Relaxed structures: I41/amd NbBO4(100) on I-42d ZnGeP2(101)

2 cells of NbBO4(100) on 2 of ZnGeP2(101), with [001] along [010]; the film is strained by −0.9% and −3.6% in the plane and +1.0% along its normal. The learned potential PET-MAD placed the film on the substrate, for up to three pairs of terminations. DFT then relaxed up to 6 Å on each side of the interface, with the rest of the substrate held and the rest of the film rigid, and the same atoms of each slab alone.

The interface (24 B, 20 Ge, 24 Nb, 96 O, 40 P and 20 Zn atoms), relaxed in r2SCAN+rVV10:
224
Lattice="5.4322 0 0 0 11.9834 0 0 0 57.6" pbc="T T F"
P 1.011 7.605 6.975
Zn 2.644 6.194 7.423
Zn 2.305 9.184 8.133
P 1.198 11.241 8.305
P 4.215 4.929 8.377
Ge 0.012 6.86 8.944
Ge 2.424 0.824 9.425
P 1.332 2.78 9.38
P 4.071 8.677 9.582
Ge 2.743 4.485 10.166
Ge 5.394 10.492 10.154
P 4.113 0.335 10.848
P 1.361 6.287 10.781
Zn 0.044 2.201 11.346
Zn 2.695 8.111 11.405
P 4.055 3.945 12.011
P 1.313 9.929 11.993
Zn 0.005 5.746 12.598
Zn 2.692 11.718 12.645
P 1.358 1.569 13.233
P 4.074 7.561 13.233
Ge 2.716 3.365 13.818
Ge 0 9.356 13.818
P 1.381 5.17 14.423
P 4.097 11.162 14.423
Ge 0 0.984 15.028
Ge 2.716 6.976 15.028
P 4.074 2.78 15.613
P 1.358 8.772 15.613
Zn 0 4.596 16.239
Zn 2.716 10.588 16.239
P 1.335 0.41 16.844
P 4.051 6.402 16.844
Zn 2.716 2.216 17.449
Zn 0 8.207 17.449
P 1.358 4.032 18.075
P 4.074 10.024 18.075
Ge 2.716 5.827 18.66
Ge 0 11.819 18.66
P 4.097 1.641 19.265
P 1.381 7.633 19.265
Ge 0 3.447 19.87
Ge 2.716 9.439 19.87
P 4.074 5.242 20.455
P 1.358 11.234 20.455
Zn 2.716 1.067 21.081
Zn 0 7.058 21.081
P 1.335 2.873 21.686
P 4.051 8.864 21.686
Zn 2.716 4.678 22.291
Zn 0 10.67 22.291
P 4.074 0.503 22.917
P 1.358 6.494 22.917
Ge 0 2.298 23.502
Ge 2.716 8.29 23.502
P 4.097 4.104 24.107
P 1.381 10.095 24.107
Ge 0 5.909 24.712
Ge 2.716 11.901 24.712
P 1.358 1.713 25.297
P 4.074 7.705 25.297
Zn 2.707 3.539 25.911
Zn 5.409 9.535 25.905
P 1.334 5.354 26.513
P 4.017 11.322 26.561
Zn 0.001 1.122 27.126
Zn 2.754 7.109 27.2
P 4.105 2.955 27.682
P 1.401 8.971 27.74
Ge 5.417 4.798 28.317
Ge 2.68 10.801 28.42
P 1.298 0.583 29.012
P 4.035 6.51 29.18
Ge 5.149 8.464 29.165
Ge 2.652 2.455 29.419
P 1.585 4.417 29.935
P 3.916 10.059 30.263
Zn 5.216 0.021 30.748
P 3.818 1.917 31.307
Zn 0.206 3.332 31.348
O 0.322 5.011 32.735
O 1.138 8.1 32.709
O 0.374 11.153 32.679
O 1.013 2.129 32.758
O 2.393 6.14 33.618
O 4.528 7.028 33.647
O 2.396 0.171 33.721
O 2.391 4.025 33.721
B 1.372 5.085 33.727
B 0.121 8.088 33.704
O 4.542 9.155 33.685
O 2.403 10.039 33.651
B 1.383 11.1 33.704
Nb 2.783 2.094 33.799
Nb 2.715 8.095 33.834
O 4.581 1.016 33.918
B 0.132 2.096 33.885
Nb 4.173 5.095 33.914
Nb 4.19 11.089 33.873
O 4.569 3.175 33.96
O 0.549 11.035 34.938
O 1.055 2.078 34.999
O 0.56 5.161 34.969
O 0.975 8.074 34.95
O 3.759 5.135 35.845
O 3.198 8.078 35.817
O 3.768 11.054 35.831
O 3.218 2.086 35.853
O 1.891 0.169 36.964
O 5.11 1.005 36.962
Nb 1.471 2.092 36.962
B 4.145 2.092 36.954
O 5.107 3.184 36.951
O 1.893 4.017 36.965
Nb 0.116 5.089 36.966
B 2.84 5.102 36.987
O 1.885 6.183 36.998
O 5.096 7.003 36.967
Nb 1.438 8.086 36.96
B 4.134 8.085 36.958
O 5.095 9.17 36.956
O 1.888 9.989 36.973
Nb 0.115 11.083 36.955
B 2.847 11.073 36.973
O 3.231 2.093 38.081
O 3.769 5.09 38.081
O 3.231 8.085 38.081
O 3.769 11.082 38.081
O 1.054 2.095 38.972
O 0.515 5.089 38.973
O 1.054 8.087 38.972
O 0.515 11.08 38.973
O 2.4 0.177 40.095
O 4.601 1.015 40.095
B 0.136 2.094 40.096
Nb 2.819 2.093 40.096
O 4.601 3.172 40.098
O 2.4 4.011 40.096
B 1.433 5.09 40.096
Nb 4.181 5.089 40.096
O 2.4 6.169 40.095
O 4.601 7.007 40.095
B 0.136 8.085 40.096
Nb 2.819 8.085 40.096
O 4.601 9.164 40.098
O 2.4 10.002 40.096
B 1.433 11.081 40.096
Nb 4.181 11.081 40.096
O 1.053 2.095 41.219
O 0.515 5.089 41.22
O 1.053 8.086 41.219
O 0.515 11.081 41.22
O 3.231 2.093 42.111
O 3.77 5.091 42.111
O 3.231 8.085 42.111
O 3.77 11.083 42.111
O 1.885 0.176 43.236
O 5.116 1.015 43.235
Nb 1.465 2.094 43.234
B 4.149 2.094 43.235
O 5.116 3.173 43.233
O 1.885 4.011 43.233
Nb 0.103 5.089 43.234
B 2.852 5.09 43.234
O 1.885 6.168 43.236
O 5.116 7.007 43.235
Nb 1.465 8.085 43.234
B 4.149 8.085 43.235
O 5.116 9.165 43.233
O 1.885 10.003 43.233
Nb 0.103 11.081 43.234
B 2.852 11.081 43.234
O 3.231 2.093 44.358
O 3.769 5.09 44.358
O 3.231 8.085 44.358
O 3.769 11.082 44.358
O 1.054 2.095 45.25
O 0.515 5.089 45.25
O 1.054 8.087 45.25
O 0.515 11.08 45.25
O 2.387 0.182 46.361
O 4.615 1.009 46.36
B 0.139 2.093 46.365
Nb 2.833 2.093 46.373
O 4.614 3.178 46.36
O 2.388 4.005 46.36
B 1.43 5.088 46.365
Nb 4.169 5.089 46.373
O 2.387 6.174 46.361
O 4.615 7.001 46.36
B 0.139 8.085 46.365
Nb 2.833 8.085 46.373
O 4.614 9.17 46.36
O 2.388 9.996 46.36
B 1.43 11.08 46.365
Nb 4.169 11.081 46.373
O 1.061 2.095 47.498
O 0.509 5.088 47.499
O 1.061 8.087 47.498
O 0.509 11.08 47.499
O 3.291 2.092 48.362
O 3.712 5.088 48.364
O 3.291 8.084 48.362
O 3.712 11.08 48.364
Nb 1.542 2.093 49.46
Nb 0.029 5.087 49.461
Nb 1.542 8.084 49.46
Nb 0.029 11.079 49.461
B 4.127 2.091 49.638
B 2.876 5.088 49.637
B 4.127 8.082 49.638
B 2.876 11.079 49.637
O 1.856 0.154 49.654
O 5.149 1.036 49.654
O 5.147 3.149 49.656
O 1.855 4.032 49.659
O 1.856 6.146 49.654
O 5.149 7.027 49.654
O 5.147 9.141 49.656
O 1.855 10.023 49.659
O 3.104 2.092 50.614
O 3.899 5.09 50.614
O 3.104 8.084 50.614
O 3.899 11.082 50.614

The strained slab of I41/amd NbBO4(100) alone (24 B, 24 Nb and 96 O atoms), relaxed in r2SCAN+rVV10:
144
Lattice="5.4322 0 0 0 11.9834 0 0 0 32" pbc="T T F"
O 1.178 2.096 7.069
O 0.375 5.091 7.07
O 1.178 8.089 7.069
O 0.375 11.083 7.069
O 2.433 0.154 8.006
O 4.552 1.042 8.005
B 0.145 2.096 8.041
O 4.552 3.15 8.008
O 2.433 4.038 8.008
B 1.409 5.092 8.042
O 2.433 6.146 8.006
O 4.552 7.034 8.005
B 0.145 8.088 8.041
O 4.553 9.142 8.008
O 2.433 10.03 8.008
B 1.408 11.084 8.042
Nb 2.742 2.096 8.206
Nb 4.244 5.092 8.206
Nb 2.742 8.088 8.206
Nb 4.244 11.084 8.206
O 0.979 2.095 9.307
O 0.574 5.093 9.307
O 0.979 8.087 9.307
O 0.574 11.084 9.307
O 3.209 2.096 10.168
O 3.776 5.093 10.168
O 3.209 8.087 10.168
O 3.776 11.085 10.168
O 1.889 0.186 11.304
O 5.096 1.011 11.304
Nb 1.44 2.097 11.295
B 4.138 2.096 11.304
O 5.095 3.182 11.304
O 1.89 4.007 11.303
Nb 0.112 5.092 11.296
B 2.847 5.093 11.304
O 1.889 6.178 11.304
O 5.096 7.002 11.305
Nb 1.44 8.088 11.296
B 4.138 8.088 11.304
O 5.095 9.174 11.304
O 1.89 9.998 11.303
Nb 0.112 11.084 11.296
B 2.847 11.084 11.304
O 3.223 2.096 12.416
O 3.762 5.093 12.416
O 3.223 8.088 12.416
O 3.762 11.085 12.416
O 1.046 2.098 13.307
O 0.507 5.091 13.307
O 1.046 8.089 13.307
O 0.507 11.083 13.307
O 2.392 0.18 14.43
O 4.593 1.018 14.43
B 0.128 2.096 14.431
Nb 2.812 2.096 14.431
O 4.593 3.175 14.433
O 2.392 4.013 14.431
B 1.425 5.092 14.431
Nb 4.174 5.092 14.431
O 2.392 6.171 14.43
O 4.593 7.01 14.43
B 0.128 8.088 14.431
Nb 2.812 8.088 14.431
O 4.593 9.167 14.433
O 2.392 10.005 14.431
B 1.425 11.084 14.431
Nb 4.174 11.084 14.431
O 1.045 2.097 15.554
O 0.507 5.092 15.555
O 1.045 8.089 15.554
O 0.507 11.084 15.555
O 3.223 2.096 16.446
O 3.762 5.094 16.446
O 3.223 8.087 16.446
O 3.762 11.085 16.446
O 1.877 0.179 17.571
O 5.108 1.018 17.57
Nb 1.458 2.096 17.569
B 4.141 2.096 17.57
O 5.108 3.175 17.568
O 1.877 4.014 17.568
Nb 0.096 5.092 17.569
B 2.844 5.092 17.569
O 1.877 6.171 17.571
O 5.108 7.009 17.57
Nb 1.458 8.088 17.569
B 4.141 8.088 17.57
O 5.108 9.167 17.568
O 1.877 10.005 17.568
Nb 0.096 11.084 17.569
B 2.844 11.084 17.569
O 3.223 2.096 18.693
O 3.762 5.093 18.693
O 3.223 8.088 18.693
O 3.762 11.085 18.693
O 1.046 2.098 19.585
O 0.507 5.091 19.585
O 1.046 8.089 19.585
O 0.507 11.083 19.585
O 2.379 0.185 20.696
O 4.607 1.012 20.695
B 0.131 2.096 20.7
Nb 2.825 2.095 20.708
O 4.606 3.181 20.695
O 2.38 4.008 20.695
B 1.422 5.091 20.7
Nb 4.161 5.092 20.708
O 2.379 6.177 20.696
O 4.607 7.003 20.695
B 0.131 8.088 20.7
Nb 2.825 8.087 20.708
O 4.606 9.172 20.695
O 2.38 9.999 20.695
B 1.422 11.083 20.7
Nb 4.161 11.084 20.708
O 1.054 2.098 21.833
O 0.501 5.091 21.834
O 1.054 8.09 21.833
O 0.501 11.083 21.834
O 3.283 2.095 22.697
O 3.704 5.091 22.699
O 3.283 8.087 22.697
O 3.704 11.082 22.699
Nb 1.534 2.095 23.795
Nb 0.021 5.09 23.796
Nb 1.534 8.087 23.795
Nb 0.021 11.081 23.796
O 1.848 0.157 23.989
O 5.141 1.038 23.989
B 4.119 2.094 23.973
O 5.139 3.152 23.991
O 1.847 4.034 23.994
B 2.869 5.09 23.972
O 1.848 6.148 23.989
O 5.141 7.03 23.989
B 4.119 8.085 23.973
O 5.139 9.144 23.991
O 1.847 10.026 23.994
B 2.869 11.082 23.972
O 3.096 2.095 24.949
O 3.891 5.093 24.949
O 3.096 8.086 24.949
O 3.891 11.084 24.949

The interface (24 B, 20 Ge, 24 Nb, 96 O, 40 P and 20 Zn atoms), relaxed in r2SCAN+rVV10:
224
Lattice="5.4322 0 0 0 11.9834 0 0 0 56" pbc="T T F"
P 2.007 6.754 6.566
Zn 2.531 9.034 7.293
P 1.406 11.154 7.342
Zn 4.591 2.889 7.452
P 3.673 5.382 7.483
Ge 2.895 1.027 7.981
Ge 0.174 6.795 8.143
P 1.255 2.698 8.693
P 4.349 8.726 8.687
Ge 0.152 10.628 9.263
Ge 2.549 4.549 9.402
P 4.056 0.311 9.924
P 1.301 6.333 10.099
Zn 2.799 8.162 10.493
Zn 5.399 2.097 10.574
P 4.012 3.922 11.134
P 1.373 9.944 11.154
Zn 5.36 5.715 11.832
Zn 2.731 11.73 11.764
P 1.358 1.569 12.395
P 4.074 7.561 12.395
Ge 2.716 3.365 12.98
Ge 0 9.356 12.98
P 1.381 5.17 13.585
P 4.097 11.162 13.585
Ge 0 0.984 14.191
Ge 2.716 6.976 14.191
P 4.074 2.78 14.775
P 1.358 8.772 14.775
Zn 0 4.596 15.401
Zn 2.716 10.588 15.401
P 1.335 0.41 16.006
P 4.051 6.402 16.006
Zn 2.716 2.216 16.612
Zn 0 8.207 16.612
P 1.358 4.032 17.237
P 4.074 10.024 17.237
Ge 2.716 5.827 17.822
Ge 0 11.819 17.822
P 4.097 1.641 18.427
P 1.381 7.633 18.427
Ge 0 3.447 19.033
Ge 2.716 9.439 19.033
P 4.074 5.242 19.617
P 1.358 11.234 19.617
Zn 2.716 1.067 20.243
Zn 0 7.058 20.243
P 1.335 2.873 20.848
P 4.051 8.864 20.848
Zn 2.716 4.678 21.454
Zn 0 10.67 21.454
P 4.074 0.503 22.079
P 1.358 6.494 22.079
Ge 0 2.298 22.664
Ge 2.716 8.29 22.664
P 4.097 4.104 23.269
P 1.381 10.095 23.269
Ge 0 5.909 23.875
Ge 2.716 11.901 23.875
P 1.358 1.713 24.46
P 4.074 7.705 24.46
Zn 2.592 3.601 24.997
Zn 0.023 9.522 25.062
P 4.102 11.297 25.707
P 1.252 5.369 25.779
Zn 0.017 1.142 26.305
Zn 2.746 7.131 26.337
P 3.95 2.968 26.73
P 1.4 8.959 26.861
Ge 5.208 4.723 27.519
Ge 2.897 10.592 27.6
P 1.596 0.484 28.023
P 3.954 6.617 28.325
Ge 2.733 2.416 28.604
Ge 0.234 8.236 28.745
P 0.836 3.748 29.384
P 4.298 9.996 29.524
Zn 0.166 0.013 29.708
P 4.663 2.286 30.03
Zn 2.034 7.193 30.009
O 2.162 2.686 31.543
O 1.538 5.877 31.495
O 2.181 8.677 31.492
O 1.441 11.802 31.516
O 3.512 4.719 32.438
O 0.248 3.859 32.516
B 2.51 5.785 32.541
O 3.528 6.834 32.535
O 0.191 7.706 32.512
B 1.211 8.749 32.543
O 0.219 9.836 32.516
O 3.455 10.696 32.507
B 2.457 11.771 32.543
O 3.479 0.831 32.587
B 1.236 2.761 32.602
Nb 3.847 2.769 32.582
Nb 3.847 8.797 32.623
O 0.233 1.701 32.736
Nb 5.304 5.756 32.69
Nb 5.272 11.774 32.702
O 2.086 8.77 33.742
O 2.119 2.839 33.783
O 1.656 5.75 33.751
O 1.626 11.724 33.769
O 4.313 2.806 34.636
O 4.865 5.76 34.627
O 4.303 8.774 34.618
O 4.852 11.721 34.65
O 0.763 1.687 35.742
Nb 2.557 2.773 35.744
B 5.233 2.777 35.749
O 0.758 7.673 35.742
Nb 2.536 8.766 35.749
O 2.983 0.856 35.757
O 0.769 3.863 35.774
O 2.983 4.695 35.785
Nb 1.212 5.761 35.767
B 3.938 5.769 35.774
O 2.986 6.857 35.755
B 5.231 8.764 35.754
O 0.762 9.842 35.767
O 2.974 10.671 35.785
Nb 1.2 11.763 35.761
B 3.932 11.752 35.777
O 4.322 2.772 36.878
O 4.861 5.769 36.877
O 4.322 8.763 36.878
O 4.861 11.76 36.877
O 2.145 2.773 37.769
O 1.606 5.767 37.769
O 2.145 8.765 37.769
O 1.606 11.759 37.769
O 3.491 0.855 38.891
O 0.26 1.693 38.891
B 1.227 2.772 38.892
Nb 3.911 2.772 38.892
O 0.26 3.851 38.894
O 3.491 4.689 38.893
B 2.524 5.768 38.893
Nb 5.273 5.768 38.892
O 3.491 6.847 38.891
O 0.26 7.685 38.891
B 1.227 8.764 38.892
Nb 3.911 8.763 38.892
O 0.26 9.842 38.894
O 3.491 10.681 38.893
B 2.524 11.76 38.893
Nb 5.273 11.759 38.892
O 2.144 2.773 40.016
O 1.606 5.768 40.016
O 2.144 8.765 40.016
O 1.606 11.759 40.016
O 4.322 2.771 40.908
O 4.861 5.769 40.908
O 4.322 8.763 40.908
O 4.861 11.761 40.908
O 2.976 0.855 42.033
O 0.775 1.693 42.032
Nb 2.557 2.772 42.031
B 5.24 2.772 42.031
O 0.775 3.851 42.03
O 2.976 4.689 42.03
Nb 1.194 5.767 42.031
B 3.943 5.768 42.031
O 2.976 6.847 42.033
O 0.775 7.685 42.032
Nb 2.557 8.764 42.031
B 5.24 8.764 42.031
O 0.775 9.843 42.03
O 2.976 10.681 42.03
Nb 1.194 11.759 42.031
B 3.943 11.76 42.031
O 4.322 2.772 43.155
O 4.861 5.769 43.155
O 4.322 8.763 43.155
O 4.861 11.76 43.155
O 2.145 2.773 44.046
O 1.606 5.767 44.046
O 2.145 8.765 44.046
O 1.606 11.759 44.046
O 3.478 0.861 45.158
O 0.274 1.687 45.157
B 1.23 2.772 45.161
Nb 3.925 2.771 45.169
O 0.273 3.856 45.157
O 3.479 4.683 45.156
B 2.521 5.767 45.161
Nb 5.26 5.768 45.17
O 3.478 6.852 45.158
O 0.274 7.679 45.157
B 1.23 8.763 45.161
Nb 3.925 8.763 45.169
O 0.273 9.848 45.157
O 3.479 10.675 45.156
B 2.521 11.758 45.161
Nb 5.26 11.759 45.17
O 2.152 2.774 46.295
O 1.6 5.767 46.295
O 2.152 8.765 46.295
O 1.6 11.758 46.295
O 4.382 2.771 47.158
O 4.803 5.766 47.16
O 4.382 8.762 47.158
O 4.803 11.758 47.16
Nb 2.633 2.771 48.257
Nb 1.12 5.765 48.258
Nb 2.633 8.763 48.257
Nb 1.12 11.757 48.258
B 5.218 2.769 48.434
B 3.967 5.766 48.434
B 5.218 8.761 48.434
B 3.967 11.758 48.434
O 2.947 0.832 48.451
O 0.808 1.714 48.45
O 0.806 3.828 48.453
O 2.946 4.71 48.456
O 2.947 6.824 48.451
O 0.808 7.706 48.45
O 0.806 9.819 48.453
O 2.946 10.702 48.456
O 4.195 2.77 49.41
O 4.99 5.768 49.411
O 4.195 8.762 49.41
O 4.99 11.76 49.411
